Relaxed point defects in Ni2GeSi3 (P-4m2)

Each is one defect in a periodic cell, named by the atoms that it adds and removes. Nearby atoms may have rearranged, and its site needn't be the most stable one. Unless it was free, the lattice is the bulk crystal's, which may come from another functional.

One interstitial H atom (Ge8HNi16Si24), relaxed in r2SCAN with the lattice free:
49
Lattice="7.7311 0 5.4936 7.7391 0 -5.5049 0.004 7.7421 -5.4992" pbc="T T T"
Ni 7.727 5.815 -9.608
Si 7.704 7.73 -8.264
Ni 5.773 7.741 -6.949
Ni 9.647 7.725 -6.941
Ge 7.714 3.874 -5.54
Ge 11.59 3.891 -5.528
Si 5.791 5.807 -5.531
Si 9.656 5.806 -5.534
Ge 3.854 7.739 -5.523
Ge 11.596 7.739 -5.535
H 9.24 1.944 -4.232
Ni 3.871 1.944 -4.114
Ni 11.636 1.944 -4.098
Ni 3.858 5.816 -4.098
Ni 7.723 5.816 -4.109
Ni 11.593 5.815 -4.104
Ni 7.658 1.944 -4.048
Si 3.859 3.888 -2.794
Si 7.7 3.901 -2.765
Si 11.582 3.884 -2.789
Si 1.92 5.821 -2.788
Si 5.79 5.815 -2.786
Si 9.655 5.809 -2.794
Si 13.525 5.815 -2.792
Si 5.762 1.944 -2.749
Si 9.731 1.944 -2.59
Ni 1.911 3.89 -1.494
Ni 13.512 3.882 -1.478
Ni 9.646 7.741 -1.5
Ni 5.769 3.889 -1.45
Ni 9.643 3.905 -1.442
Si 2.049 1.944 -0.293
Ge 7.704 0.004 -0.029
Si 5.795 1.944 -0.031
Si 9.653 1.944 -0.001
Si 13.52 1.944 -0.049
Ge 7.704 3.884 -0.029
Ge 11.592 3.891 -0.036
Si 5.787 5.824 -0.031
Si 9.652 5.824 -0.035
Ni 7.72 1.944 1.387
Si 9.655 1.944 2.647
Si 3.843 0.004 2.716
Si 7.698 0.004 2.702
Si 11.59 0.001 2.699
Si 5.801 1.944 2.718
Si 7.698 3.884 2.702
Ni 5.773 0.007 4.027
Ge 7.706 0.015 5.459
